Relaxed point defects in HgCdO2 (P4122)

Each is one defect in a periodic cell, named by the atoms that it adds and removes. Nearby atoms may have rearranged, and its site needn't be the most stable one. Unless it was free, the lattice is the bulk crystal's, which may come from another functional.

One Hg vacancy (Cd32Hg31O64, charge -2), relaxed in r2SCAN:
127
Lattice="7.1818 7.1818 0 -7.1818 7.1818 0 0 0 22.3564" pbc="T T T"
Hg 0.001 4.127 0
Hg 3.591 4.119 0.008
Hg -3.644 7.707 0.009
Hg -0.001 7.714 0.002
Hg 0.002 11.306 0.001
O -2.181 7.703 1.489
O -2.292 4.149 1.554
O 1.301 4.125 1.557
O -5.366 7.72 1.638
O 1.262 7.709 1.599
O -2.292 11.25 1.567
O 1.306 11.29 1.553
O 4.816 7.697 1.665
Cd 1.251 2.237 2.706
Cd -5.88 5.987 2.69
Cd -2.337 2.339 2.786
Cd 1.259 5.9 2.805
Cd 4.877 5.869 2.792
Cd -2.378 5.963 2.777
Cd -2.417 9.421 2.79
Cd 1.232 9.507 2.807
O -0.526 2.297 4.034
O -0.483 13.027 4.03
O -4.117 5.781 4.117
O 3.055 5.839 4.077
O -0.567 5.864 4.061
O -4.163 9.479 4.114
O -0.592 9.453 4.058
O 3.031 9.455 4.072
Hg 6.665 7.2 5.534
Hg -0.525 3.624 5.561
Hg 3.061 3.634 5.619
Hg -4.129 7.188 5.574
Hg -0.556 7.207 5.576
Hg 3.053 7.208 5.569
Hg -0.574 10.801 5.568
Hg 3.033 10.804 5.587
O -0.537 1.324 7.103
O -0.524 4.919 7.138
O -4.129 8.514 7.131
O -0.537 8.515 7.139
O 3.06 8.515 7.134
O -0.543 12.115 7.129
O -4.127 4.923 7.162
O 3.067 4.962 7.169
Cd 1.256 1.266 8.355
Cd -2.316 4.849 8.375
Cd 1.268 4.859 8.388
Cd -2.333 8.445 8.372
Cd 1.269 8.448 8.37
Cd 4.867 8.439 8.359
Cd -2.314 12.042 8.396
Cd 1.254 12.041 8.376
O -2.257 3.043 9.637
O 1.323 3.046 9.638
O -2.261 6.644 9.64
O -5.865 6.656 9.634
O 1.33 6.656 9.646
O -2.267 10.231 9.649
O 1.322 10.238 9.639
O 4.925 6.658 9.654
Hg 0 3.039 11.179
Hg -3.595 6.647 11.171
Hg 3.593 6.646 11.186
Hg -0.001 6.652 11.179
Hg -3.594 10.222 11.186
Hg 0 10.229 11.179
Hg 3.594 10.222 11.171
Hg -0.001 13.835 11.179
O -1.322 3.046 12.719
O 2.258 3.042 12.72
O 2.26 6.643 12.718
O -4.927 6.658 12.704
O -1.331 6.655 12.711
O 5.864 6.655 12.724
O -1.322 10.238 12.718
O 2.267 10.231 12.708
Cd -1.254 1.265 14.002
Cd 2.314 4.848 13.983
Cd -1.27 4.858 13.97
Cd -4.865 8.439 13.999
Cd -1.267 8.448 13.988
Cd 2.335 8.444 13.985
Cd -1.256 12.04 13.982
Cd 2.312 12.042 13.961
O 0.522 4.918 15.22
O 4.126 4.921 15.196
O -3.068 4.961 15.188
O -3.058 8.515 15.223
O 0.539 8.512 15.218
O 4.13 8.513 15.226
O 0.541 12.113 15.229
O 0.539 1.322 15.255
Hg -3.063 3.633 16.738
Hg 0.524 3.623 16.797
Hg -6.662 7.199 16.823
Hg -3.049 7.208 16.788
Hg 0.56 7.206 16.782
Hg 4.132 7.187 16.782
Hg -3.034 10.803 16.772
Hg 0.572 10.799 16.79
O 4.121 5.781 18.24
O 4.159 9.479 18.243
O 0.525 2.296 18.323
O -3.049 5.84 18.281
O 0.573 5.864 18.298
O -3.033 9.454 18.286
O 0.591 9.451 18.3
O 0.487 13.025 18.328
Cd 2.335 2.34 19.573
Cd -4.871 5.87 19.565
Cd -1.253 5.902 19.553
Cd 2.385 5.966 19.582
Cd 2.415 9.421 19.569
Cd -1.234 9.507 19.552
Cd -1.254 2.238 19.651
Cd 5.884 5.989 19.667
O -4.813 7.698 20.693
O 5.362 7.72 20.717
O -1.298 4.126 20.799
O 2.295 4.15 20.803
O -1.263 7.71 20.762
O -1.302 11.291 20.804
O 2.295 11.251 20.791
O 2.18 7.705 20.873
Hg -3.588 4.119 22.349
Hg 3.644 7.708 22.351

One Cd vacancy (Cd31Hg32O64, charge -2), relaxed in r2SCAN:
127
Lattice="7.1818 7.1818 0 -7.1818 7.1818 0 0 0 22.3564" pbc="T T T"
Hg -0.014 0.525 0.002
Hg -3.599 7.723 0.008
Hg -0.01 7.731 0.013
Hg 3.575 7.72 0.009
Hg -0.008 11.311 0.003
O -2.262 4.113 1.504
O 1.342 4.19 1.488
O -5.855 7.698 1.518
O -2.259 7.709 1.528
O 1.327 7.731 1.535
O 4.913 7.709 1.529
O -2.247 11.303 1.502
O 1.332 11.309 1.523
Cd 1.279 2.36 2.73
Cd -2.329 5.895 2.792
Cd 1.263 5.934 2.83
Cd 4.853 5.898 2.797
Cd -2.299 9.511 2.801
Cd 1.278 9.521 2.814
Cd 4.853 9.506 2.806
Cd 1.261 13.097 2.821
O -4.131 9.497 3.947
O -0.502 2.32 3.951
O -4.125 5.772 4.024
O -0.549 5.879 4.032
O 3.063 5.88 4.034
O -0.52 9.441 4.042
O 3.062 9.431 4.045
O -0.541 12.966 4.031
Hg -4.028 7.191 5.501
Hg 6.525 7.197 5.511
Hg 3.028 3.549 5.597
Hg -0.512 3.553 5.6
Hg -0.56 7.165 5.617
Hg 3.056 7.158 5.628
Hg -0.547 10.739 5.617
Hg 3.065 10.731 5.618
O -0.777 1.462 6.871
O -3.913 8.638 6.859
O -4.117 4.896 7.127
O -0.523 4.926 7.116
O 3.04 4.928 7.108
O -0.553 8.496 7.141
O -0.554 12.083 7.131
O 3.054 8.488 7.155
Cd 1.263 4.763 8.391
Cd -2.311 4.869 8.38
Cd -2.428 8.443 8.372
Cd 1.251 8.441 8.379
Cd 4.936 8.439 8.392
Cd -2.353 12.009 8.381
Cd 1.258 12.123 8.371
O -2.29 3.065 9.634
O 1.304 6.637 9.617
O 4.893 6.627 9.63
O -2.261 6.657 9.644
O 1.301 10.242 9.605
O -2.254 10.22 9.654
O 1.452 3.27 9.897
O -5.729 6.421 9.884
Hg -0.024 6.625 11.144
Hg 3.553 6.633 11.146
Hg -0.026 10.242 11.135
Hg 3.55 10.246 11.146
Hg -3.637 6.667 11.158
Hg -3.636 10.212 11.164
Hg 0.011 3.158 11.262
Hg 0.013 13.71 11.251
O -1.402 3.057 12.742
O -1.301 6.633 12.736
O 5.787 6.641 12.736
O 2.26 6.661 12.725
O -1.295 10.247 12.734
O 2.256 10.243 12.723
O 2.318 3.05 12.818
O -4.863 6.677 12.813
Cd -1.262 1.261 13.945
Cd -1.246 8.445 13.936
Cd -1.286 4.853 13.974
Cd 2.328 4.881 13.965
Cd -4.82 8.458 14.032
Cd 2.342 8.458 13.953
Cd -1.283 12.036 13.97
Cd 2.325 12.035 13.959
O 0.521 1.329 15.249
O 0.527 4.925 15.24
O 0.551 8.511 15.231
O 4.132 8.516 15.243
O 0.529 12.096 15.238
O -3.068 4.921 15.262
O 4.121 4.937 15.265
O -2.991 8.525 15.277
Hg -3.052 3.574 16.773
Hg 0.541 3.582 16.758
Hg -6.654 7.167 16.764
Hg -3.011 7.17 16.779
Hg 0.551 7.172 16.751
Hg 4.133 7.174 16.762
Hg -3.052 10.766 16.774
Hg 0.539 10.756 16.757
O 0.54 2.26 18.305
O -3.052 5.842 18.318
O 0.539 5.855 18.304
O 4.126 5.855 18.312
O -3.052 9.439 18.317
O 0.54 9.435 18.304
O 4.13 9.431 18.316
O 0.534 13.027 18.309
Cd -1.257 2.323 19.561
Cd 2.327 2.327 19.56
Cd -4.857 5.925 19.559
Cd -1.257 5.924 19.56
Cd 2.326 5.925 19.559
Cd -1.257 9.505 19.56
Cd 2.327 9.509 19.561
Cd -1.266 13.096 19.56
O -1.337 4.129 20.8
O 2.261 4.13 20.801
O -4.918 7.722 20.815
O -1.324 7.719 20.816
O 2.258 7.721 20.815
O 5.849 7.714 20.81
O -1.324 11.305 20.807
O 2.252 11.313 20.803
Hg -3.608 4.13 22.348
Hg 3.584 4.13 22.347
Hg -0.012 4.17 22.341

One Cd vacancy (Cd31Hg32O64, charge -1, atomic moments summing to 0.9 μB), relaxed in r2SCAN:
127
Lattice="7.1818 7.1818 0 -7.1818 7.1818 0 0 0 22.3564" pbc="T T T"
Hg -0.009 0.526 0.002
Hg -3.592 7.712 0.005
Hg -0.001 7.722 0.014
Hg 3.579 7.709 0.007
Hg 0.001 11.309 0.002
O -2.264 4.098 1.516
O 1.341 4.179 1.5
O -5.859 7.7 1.531
O -2.263 7.69 1.539
O 4.901 7.689 1.545
O -2.251 11.291 1.512
O 1.331 11.304 1.535
O 1.324 7.717 1.552
Cd 1.273 2.356 2.734
Cd -2.322 5.879 2.789
Cd 1.259 5.921 2.828
Cd 4.84 5.881 2.798
Cd -2.294 9.496 2.789
Cd 1.275 9.514 2.809
Cd 4.849 9.49 2.801
Cd 1.252 13.094 2.812
O -0.51 2.308 3.971
O -4.128 5.784 4.035
O -4.127 9.483 3.963
O -0.549 12.975 4.043
O -0.548 5.847 4.061
O 3.053 5.832 4.074
O -0.522 9.43 4.057
O 3.058 9.414 4.062
Hg -4.043 7.196 5.5
Hg 6.535 7.201 5.518
Hg -0.52 3.548 5.603
Hg 3.048 3.545 5.589
Hg -0.562 7.164 5.616
Hg 3.053 7.16 5.624
Hg -0.539 10.75 5.61
Hg 3.061 10.741 5.609
O -0.74 1.461 6.893
O -3.933 8.656 6.859
O -4.117 4.923 7.108
O -0.517 4.907 7.128
O 3.051 4.911 7.103
O -0.559 8.501 7.136
O 3.053 8.496 7.145
O -0.543 12.1 7.121
Cd 1.274 4.773 8.389
Cd -2.32 4.879 8.381
Cd 4.849 4.858 8.381
Cd 1.249 8.448 8.38
Cd -2.418 8.472 8.371
Cd 4.929 8.465 8.392
Cd 1.265 12.132 8.374
O -2.28 3.083 9.638
O 1.297 6.638 9.603
O -2.285 6.682 9.617
O 4.892 6.654 9.621
O -2.277 10.245 9.643
O 1.295 10.253 9.596
O -5.735 6.471 9.85
O 1.479 3.273 9.898
Hg -0.019 6.627 11.144
Hg -0.018 10.246 11.14
Hg 3.566 6.648 11.153
Hg -3.634 6.672 11.156
Hg -3.633 10.23 11.171
Hg 3.561 10.252 11.156
Hg 0.023 13.726 11.243
Hg 0.027 3.153 11.265
O -1.384 3.055 12.733
O -1.311 6.634 12.716
O 5.8 6.635 12.724
O 2.259 6.66 12.714
O -1.325 10.241 12.704
O 2.248 10.241 12.713
O 2.318 3.053 12.808
O -4.862 6.671 12.798
Cd -1.25 8.444 13.938
Cd -1.292 4.857 13.977
Cd 2.324 4.886 13.976
Cd 5.923 8.436 13.951
Cd -4.82 8.453 14.032
Cd 2.342 8.456 13.96
Cd -1.291 12.028 13.969
Cd 2.318 12.032 13.967
O 0.526 1.325 15.242
O 0.521 4.921 15.234
O 0.546 8.508 15.221
O 4.135 8.514 15.236
O 0.518 12.088 15.229
O -3.073 4.92 15.255
O 4.118 4.933 15.259
O -2.995 8.524 15.269
Hg -3.055 3.579 16.775
Hg 0.537 3.585 16.76
Hg -6.65 7.169 16.764
Hg -3.013 7.175 16.78
Hg 0.546 7.176 16.752
Hg 4.135 7.179 16.763
Hg -3.054 10.77 16.778
Hg 0.533 10.757 16.759
O 0.536 2.26 18.303
O -3.051 5.845 18.316
O 0.538 5.858 18.301
O 4.128 5.858 18.31
O -3.053 9.441 18.317
O 0.536 9.435 18.303
O 4.128 9.433 18.314
O 0.535 13.028 18.307
Cd -1.261 2.322 19.561
Cd -4.857 5.92 19.559
Cd -1.257 5.924 19.559
Cd 2.326 5.922 19.556
Cd -4.858 9.503 19.559
Cd -1.259 9.505 19.562
Cd 2.324 9.504 19.559
Cd -1.264 13.097 19.56
O -1.333 4.129 20.805
O 2.264 4.127 20.804
O -4.916 7.717 20.82
O -1.319 7.718 20.823
O 2.258 7.717 20.82
O 5.851 7.715 20.817
O -1.319 11.307 20.812
O 2.256 11.308 20.808
Hg -3.599 4.121 22.346
Hg 3.592 4.122 22.342
Hg -0.002 4.164 22.338

One interstitial O atom (Cd32Hg32O65, charge -2), relaxed in r2SCAN:
129
Lattice="7.1818 7.1818 0 -7.1818 7.1818 0 0 0 22.3564" pbc="T T T"
Hg -3.644 4.126 0.014
Hg 3.534 7.724 0.008
Hg -0.018 7.754 0.006
Hg -0.015 11.276 0.012
Hg 3.594 4.285 0.073
Hg -3.581 7.553 0.065
O -4.012 9.506 1.131
O -2.027 7.467 1.481
O 1.362 7.782 1.521
O 1.362 11.249 1.528
O -2.028 11.546 1.483
O -2.327 4.072 1.558
O 1.099 4.315 1.587
O -6.105 7.531 1.597
O 4.846 7.761 1.554
Cd 1.503 2.329 2.554
Cd -2.349 9.502 2.551
Cd -2.175 2.318 2.833
Cd -2.337 5.844 2.837
Cd 1.206 6.038 2.834
Cd 4.845 5.983 2.836
Cd 1.303 9.506 2.842
Cd 1.201 12.983 2.842
O -0.306 2.264 3.971
O -0.601 9.451 3.962
O -4.162 5.828 4.078
O -0.563 5.858 4.147
O 3.019 5.913 4.072
O -4.032 9.413 4.138
O 3.138 9.462 4.062
O -0.576 13.024 4.155
Hg -0.394 3.59 5.504
Hg -4.152 7.239 5.548
Hg -0.6 10.766 5.512
Hg 3.102 3.595 5.606
Hg -0.58 7.215 5.634
Hg 3.036 7.218 5.614
Hg 6.65 7.212 5.63
Hg 3.095 10.804 5.579
O -4.11 4.92 7.148
O -0.496 4.869 7.105
O 3.074 4.957 7.138
O -0.541 12.045 7.114
O -0.533 1.363 7.163
O -4.134 8.511 7.158
O -0.541 8.545 7.169
O 3.052 8.527 7.172
Cd -2.285 4.845 8.34
Cd 1.26 12.02 8.345
Cd 1.284 4.846 8.366
Cd -5.911 8.443 8.397
Cd -2.342 8.447 8.392
Cd 1.26 8.448 8.403
Cd 4.859 8.452 8.396
Cd -2.313 12.032 8.373
O -2.25 3.069 9.65
O -5.869 6.62 9.635
O -2.252 6.626 9.634
O 1.321 6.633 9.647
O 4.925 6.641 9.65
O 1.335 3.059 9.656
O -2.263 10.24 9.658
O 1.331 10.246 9.657
Hg -0.002 3.057 11.182
Hg -3.59 6.63 11.16
Hg -0.006 6.625 11.182
Hg 3.59 6.629 11.178
Hg -3.599 10.237 11.186
Hg -0.006 10.242 11.183
Hg 3.591 10.246 11.172
Hg -0.005 13.802 11.178
O -1.329 3.06 12.722
O 2.254 3.059 12.723
O -1.329 6.63 12.724
O 2.266 6.635 12.719
O 5.858 6.637 12.726
O -4.911 6.656 12.705
O -1.337 10.242 12.719
O 2.264 10.245 12.712
Cd -1.263 1.264 13.974
Cd -1.246 4.848 13.999
Cd -4.848 4.865 13.967
Cd 2.326 4.852 13.992
Cd -4.867 8.447 13.979
Cd -1.285 8.443 13.967
Cd 2.32 8.449 13.963
Cd -1.276 12.032 13.995
O 0.529 1.344 15.232
O -3.054 4.929 15.218
O 4.12 4.901 15.243
O -3.066 8.526 15.224
O 0.524 8.514 15.198
O 4.12 8.515 15.208
O 0.544 12.117 15.21
O 0.547 4.899 15.251
Hg -3.039 3.609 16.768
Hg 0.593 3.599 16.826
Hg -6.66 7.204 16.781
Hg -3.075 7.206 16.774
Hg 0.515 7.199 16.753
Hg 4.117 7.195 16.757
Hg -3.091 10.778 16.813
Hg 0.557 10.793 16.757
O 0.619 2.261 18.347
O -3.091 5.846 18.272
O 0.494 5.868 18.277
O 4.09 5.852 18.271
O -3.112 9.441 18.336
O 0.554 9.441 18.264
O 4.153 9.44 18.277
O 0.495 13.017 18.272
Cd -1.263 9.493 19.532
Cd -1.226 2.31 19.555
Cd -4.893 5.907 19.559
Cd -1.308 5.927 19.564
Cd 2.29 5.921 19.557
Cd 5.874 5.875 19.561
Cd 2.345 9.506 19.551
Cd -4.834 9.506 19.771
O -1.371 4.118 20.755
O 2.235 4.208 20.842
O -4.95 7.631 20.841
O -1.312 7.727 20.774
O 2.253 7.726 20.779
O 5.808 7.694 20.752
O -1.305 11.271 20.775
O 2.257 11.293 20.783
Hg -0.107 0.414 22.344
Hg -0.102 4.244 22.343

One interstitial O atom (Cd32Hg32O65, charge -1, atomic moments summing to 0.9 μB), relaxed in r2SCAN:
129
Lattice="7.1818 7.1818 0 -7.1818 7.1818 0 0 0 22.3564" pbc="T T T"
Hg -3.629 4.112 0.012
Hg 3.629 4.312 0.017
Hg -3.554 7.539 0.017
Hg 3.546 7.747 0.01
Hg -0.011 7.756 0.004
Hg -0.004 11.282 0.007
O -3.997 9.512 1.046
O -2.306 4.085 1.549
O -2.116 7.507 1.495
O 1.345 7.773 1.527
O 4.87 7.759 1.546
O 1.348 11.265 1.533
O -2.114 11.52 1.493
O 1.181 4.293 1.568
O -6.024 7.562 1.578
Cd 1.478 2.333 2.592
Cd -2.329 9.509 2.597
Cd -2.18 2.323 2.832
Cd -2.37 5.841 2.848
Cd 1.19 6.021 2.836
Cd 4.812 5.995 2.844
Cd 1.319 9.51 2.842
Cd 1.188 13.007 2.844
O -0.324 2.271 3.981
O -0.577 9.46 3.965
O -4.184 5.841 4.081
O -0.586 5.862 4.122
O 2.997 5.905 4.073
O -4.031 9.428 4.093
O 3.145 9.462 4.057
O -0.598 13.027 4.128
Hg -0.41 3.586 5.524
Hg -0.585 10.764 5.525
Hg 3.102 3.592 5.589
Hg -4.167 7.224 5.571
Hg -0.59 7.204 5.63
Hg 3.018 7.206 5.622
Hg 6.628 7.201 5.624
Hg 3.099 10.791 5.589
O -4.108 4.916 7.143
O -0.5 4.876 7.106
O 3.074 4.934 7.127
O -4.144 8.519 7.147
O -0.537 12.051 7.111
O -0.545 1.352 7.152
O -0.553 8.536 7.157
O 3.04 8.524 7.166
Cd 1.257 1.26 8.396
Cd -2.287 4.847 8.353
Cd 1.286 4.844 8.37
Cd -2.35 8.449 8.394
Cd 1.247 8.446 8.404
Cd 4.848 8.451 8.399
Cd -2.313 12.032 8.375
Cd 1.263 12.02 8.354
O -2.256 3.066 9.647
O -5.872 6.623 9.631
O -2.261 6.632 9.633
O 1.318 6.631 9.642
O 4.917 6.639 9.644
O 1.33 3.055 9.651
O -2.27 10.24 9.653
O 1.325 10.243 9.653
Hg -0.001 3.053 11.183
Hg -3.591 6.629 11.166
Hg -0.004 6.622 11.182
Hg 3.589 6.628 11.179
Hg -3.597 10.235 11.187
Hg -0.006 10.238 11.184
Hg 3.591 10.242 11.175
Hg -0.005 13.802 11.177
O -1.323 3.055 12.724
O 2.26 3.056 12.726
O -4.909 6.648 12.71
O -1.324 6.628 12.725
O 2.269 6.634 12.722
O 5.862 6.635 12.725
O -1.331 10.237 12.722
O 2.268 10.24 12.715
Cd -1.243 4.845 13.994
Cd -4.845 4.859 13.969
Cd 2.332 4.851 13.989
Cd -4.866 8.444 13.976
Cd -1.28 8.439 13.967
Cd 2.322 8.446 13.964
Cd 5.919 8.442 13.971
Cd -1.267 12.03 13.989
O 0.531 1.336 15.235
O -3.048 4.921 15.223
O 4.129 4.902 15.243
O -3.064 8.518 15.227
O 0.527 8.509 15.208
O 4.123 8.511 15.214
O 0.547 12.106 15.22
O 0.551 4.899 15.253
Hg -3.038 3.599 16.767
Hg 0.586 3.593 16.814
Hg -6.659 7.194 16.776
Hg -3.069 7.195 16.769
Hg 0.519 7.193 16.755
Hg 4.122 7.189 16.757
Hg -3.076 10.774 16.801
Hg 0.548 10.782 16.761
O 0.602 2.265 18.348
O -3.082 5.848 18.283
O 0.498 5.873 18.292
O 4.098 5.858 18.285
O -3.097 9.445 18.333
O 0.539 9.447 18.288
O 4.149 9.445 18.292
O 0.498 13.022 18.287
Cd -4.887 5.894 19.547
Cd 2.295 5.943 19.549
Cd -1.27 9.5 19.546
Cd 2.34 9.509 19.547
Cd -1.235 2.317 19.561
Cd -1.302 5.929 19.563
Cd 5.881 5.888 19.561
Cd -4.836 9.509 19.719
O -1.351 4.127 20.78
O 2.271 4.204 20.829
O -4.912 7.641 20.829
O -1.341 7.726 20.808
O 2.242 7.735 20.803
O 5.826 7.7 20.777
O -1.332 11.285 20.808
O 2.25 11.293 20.803
Hg -0.062 4.225 22.348
Hg -0.071 0.444 22.35

One interstitial Hg atom (Cd32Hg33O64, charge +2), loosely relaxed in r2SCAN:
129
Lattice="7.1818 7.1818 0 -7.1818 7.1818 0 0 0 22.3564" pbc="T T T"
Hg -0.014 3.91 0.013
Hg -3.595 4.382 0.024
Hg 3.587 4.379 0.014
Hg 3.585 7.951 0.026
Hg 0.002 11.086 0.035
Hg -0.136 0.334 0.054
O -2.233 4.354 1.529
Hg -4.185 7.739 1.457
O -2.165 7.937 1.482
O 4.944 7.994 1.531
O -2.225 11.593 1.514
O 1.316 3.836 1.552
O 1.342 7.448 1.592
O 1.333 11.024 1.578
O -6.181 7.505 1.78
Cd -2.572 2.594 2.807
Cd 1.553 5.62 2.827
Cd -1.91 6.096 2.834
Cd 5.04 6.213 2.811
Cd -2.347 9.837 2.806
Cd 1.092 9.21 2.869
Cd 1.325 12.646 3.023
Cd 0.907 2.298 3.071
O -3.923 6.101 3.8
O -4.247 9.53 3.928
O -0.225 5.732 4.128
O 3.291 5.883 4.091
O -0.692 9.349 4.119
O 2.876 9.48 4.095
O -0.903 2.184 4.191
O -0.472 12.936 4.156
Hg -3.971 7.25 5.492
Hg 2.928 3.603 5.56
Hg 3.212 7.21 5.638
Hg 2.881 10.799 5.636
Hg -0.805 3.533 5.723
Hg -0.283 7.089 5.663
Hg 6.768 7.096 5.697
Hg -0.672 10.673 5.679
O 2.906 4.918 7.1
O -4.287 5.023 7.082
O -3.974 8.508 7.077
O -0.351 8.476 7.141
O 3.202 8.588 7.13
O -0.369 1.311 7.163
O -0.71 4.946 7.165
O -0.675 12.059 7.155
Cd 1.115 4.837 8.395
Cd -2.525 4.946 8.423
Cd 4.687 4.897 8.406
Cd -5.725 8.43 8.415
Cd -2.174 8.498 8.374
Cd 5.007 8.504 8.428
Cd 1.125 12.046 8.417
Cd 1.436 8.441 8.451
O -2.283 3.136 9.635
O 1.327 3.052 9.645
O 4.914 6.687 9.641
O -2.284 10.278 9.638
O -5.837 6.64 9.668
O 1.339 6.617 9.651
O -2.262 6.725 9.654
O 1.323 10.256 9.662
Hg -0.005 3.043 11.179
Hg 0.001 6.647 11.184
Hg -3.588 6.745 11.192
Hg 3.594 6.691 11.187
Hg -3.602 10.243 11.185
Hg -0.015 10.225 11.194
Hg 3.583 10.285 11.183
Hg 0.003 13.827 11.196
O -1.345 3.066 12.707
O 2.259 3.078 12.73
O 5.843 6.63 12.724
O -4.917 6.736 12.726
O -1.342 6.655 12.71
O 2.27 6.688 12.728
O -1.353 10.223 12.722
O 2.267 10.299 12.728
Cd -4.786 4.934 13.941
Cd 5.852 8.447 13.943
Cd -1.255 4.864 13.954
Cd 2.364 4.887 13.964
Cd -1.357 8.436 13.983
Cd -4.892 8.498 14.025
Cd 2.279 8.497 13.959
Cd -1.248 12.017 13.975
O 0.457 1.301 15.242
O 0.55 4.88 15.216
O 0.469 8.49 15.217
O 0.588 12.119 15.197
O 4.149 4.901 15.267
O -3.021 5.014 15.285
O -3.105 8.511 15.325
O 4.077 8.58 15.252
Hg 0.561 3.509 16.706
Hg -2.991 3.621 16.748
Hg -6.801 7.106 16.727
Hg 0.502 7.108 16.696
Hg 4.06 7.203 16.742
Hg 0.703 10.725 16.655
Hg -3.042 10.786 16.827
Hg -3.129 7.24 16.9
O 0.557 5.773 18.241
O 0.808 9.392 18.202
O 0.582 2.206 18.284
O 3.987 5.882 18.293
O 4.202 9.488 18.295
O 0.313 12.934 18.262
O -3.033 9.542 18.469
O -3.187 6.091 18.588
Cd -1.008 9.523 19.313
Cd -1.239 5.511 19.377
Cd -1.204 2.088 19.531
Cd 2.251 2.627 19.6
Cd -5.186 6.072 19.559
Cd 2.244 6.195 19.577
Cd 2.47 9.752 19.593
Cd -1.455 12.858 19.569
O -0.996 7.55 20.61
O -1.348 3.897 20.83
O 5.821 7.498 20.812
O -1.322 11.063 20.845
O 2.213 4.397 20.879
O -5.018 7.913 20.929
O 2.234 7.965 20.871
O 2.22 11.518 20.882
Hg -2.992 7.758 20.964
Hg 0.127 7.507 22.342

One interstitial Hg atom (Cd32Hg33O64, charge +1, atomic moments summing to 0.7 μB), loosely relaxed in r2SCAN:
129
Lattice="7.1818 7.1818 0 -7.1818 7.1818 0 0 0 22.3564" pbc="T T T"
Hg -0.119 0.23 0.031
Hg -0.019 3.85 0.012
Hg -3.588 4.459 0.023
Hg 3.592 4.501 0.018
Hg 0.138 7.407 0.002
Hg 3.602 7.995 0.029
Hg 0.015 11.028 0.046
O -2.218 4.416 1.529
Hg -4.145 7.713 1.458
O -2.135 8.006 1.507
O 4.992 8.07 1.52
O -2.221 11.677 1.52
O 1.324 3.753 1.551
O 1.355 7.362 1.621
O 1.36 10.914 1.587
O -6.16 7.394 1.765
Cd -2.629 2.667 2.782
Cd 1.665 5.517 2.812
Cd -1.789 6.179 2.797
Cd 5.193 6.301 2.801
Cd -2.421 9.919 2.78
Cd 1.029 9.11 2.88
Cd 0.86 2.192 3.023
Cd 1.484 12.547 2.993
O -3.805 6.084 3.813
O -4.312 9.575 3.925
O 3.412 5.904 4.042
O -0.142 5.729 4.104
O -0.785 9.333 4.089
O 2.823 9.52 4.072
O -0.326 12.944 4.122
O -0.96 2.159 4.153
Hg -3.88 7.257 5.48
Hg 2.855 3.63 5.56
Hg 3.302 7.228 5.583
Hg -0.736 10.663 5.638
Hg -0.847 3.507 5.681
Hg -0.186 7.058 5.657
Hg 6.897 7.074 5.686
Hg 2.806 10.791 5.653
O -0.789 4.917 7.139
O -4.391 5.016 7.107
O 2.803 4.951 7.104
O -3.868 8.536 7.063
O -0.229 8.459 7.133
O 3.302 8.58 7.11
O -0.765 12.048 7.13
O -0.256 1.291 7.16
Cd -2.046 8.548 8.344
Cd 1.016 4.814 8.387
Cd 4.593 4.937 8.373
Cd -2.606 4.989 8.393
Cd -5.597 8.401 8.396
Cd 1.568 8.399 8.433
Cd 5.122 8.547 8.397
Cd 1.009 12.007 8.413
O 1.303 3.017 9.622
O -2.311 3.17 9.607
O -5.842 6.605 9.645
O 1.333 6.586 9.646
O 4.891 6.722 9.608
O -2.281 6.767 9.62
O 1.291 10.205 9.642
O -2.306 10.314 9.611
Hg -0.003 2.983 11.176
Hg 0.007 6.642 11.185
Hg 3.605 6.744 11.185
Hg -3.575 6.808 11.187
Hg -0.018 10.16 11.196
Hg -3.601 10.253 11.181
Hg 3.58 10.294 11.177
Hg 0.019 13.827 11.19
O -1.327 3.025 12.716
O 2.276 3.122 12.745
O -1.324 6.616 12.72
O 5.865 6.603 12.721
O -4.883 6.777 12.743
O -1.337 10.191 12.74
O 2.282 10.339 12.743
O 2.304 6.729 12.75
Cd -1.15 4.826 13.963
Cd 2.452 4.934 13.987
Cd -4.709 4.981 13.965
Cd -1.477 8.399 13.992
Cd 5.73 8.41 13.954
Cd -5.025 8.548 14.04
Cd 2.166 8.544 13.979
Cd -1.16 11.997 13.98
O 0.336 1.286 15.25
O 0.641 4.863 15.234
O 0.362 8.475 15.219
O 0.663 12.095 15.213
O 4.245 4.936 15.264
O -2.922 5.002 15.267
O -3.215 8.526 15.319
O 3.978 8.575 15.261
Hg 0.638 3.504 16.749
Hg -2.907 3.621 16.746
Hg -6.925 7.085 16.737
Hg 0.365 7.097 16.711
Hg 0.756 10.711 16.694
Hg 3.954 7.232 16.791
Hg -2.957 10.819 16.829
Hg -3.235 7.256 16.906
O 0.877 9.394 18.248
O 0.689 2.201 18.32
O 0.392 5.797 18.282
O 3.837 5.925 18.346
O 4.271 9.538 18.332
O 0.193 12.943 18.291
O -2.952 9.596 18.474
O -3.32 6.101 18.585
Cd -1.414 5.42 19.415
Cd -0.947 9.412 19.369
Cd -1.123 1.974 19.533
Cd 2.34 2.738 19.628
Cd -5.332 6.185 19.593
Cd 2.068 6.309 19.597
Cd 2.541 9.862 19.627
Cd -1.603 12.735 19.584
O -1.023 7.436 20.64
O -1.37 3.789 20.829
O 5.815 7.396 20.789
O 2.209 4.507 20.886
O -5.055 8.015 20.902
O 2.206 8.07 20.898
O -1.333 10.977 20.862
O 2.204 11.619 20.892
Hg -3.04 7.747 20.974
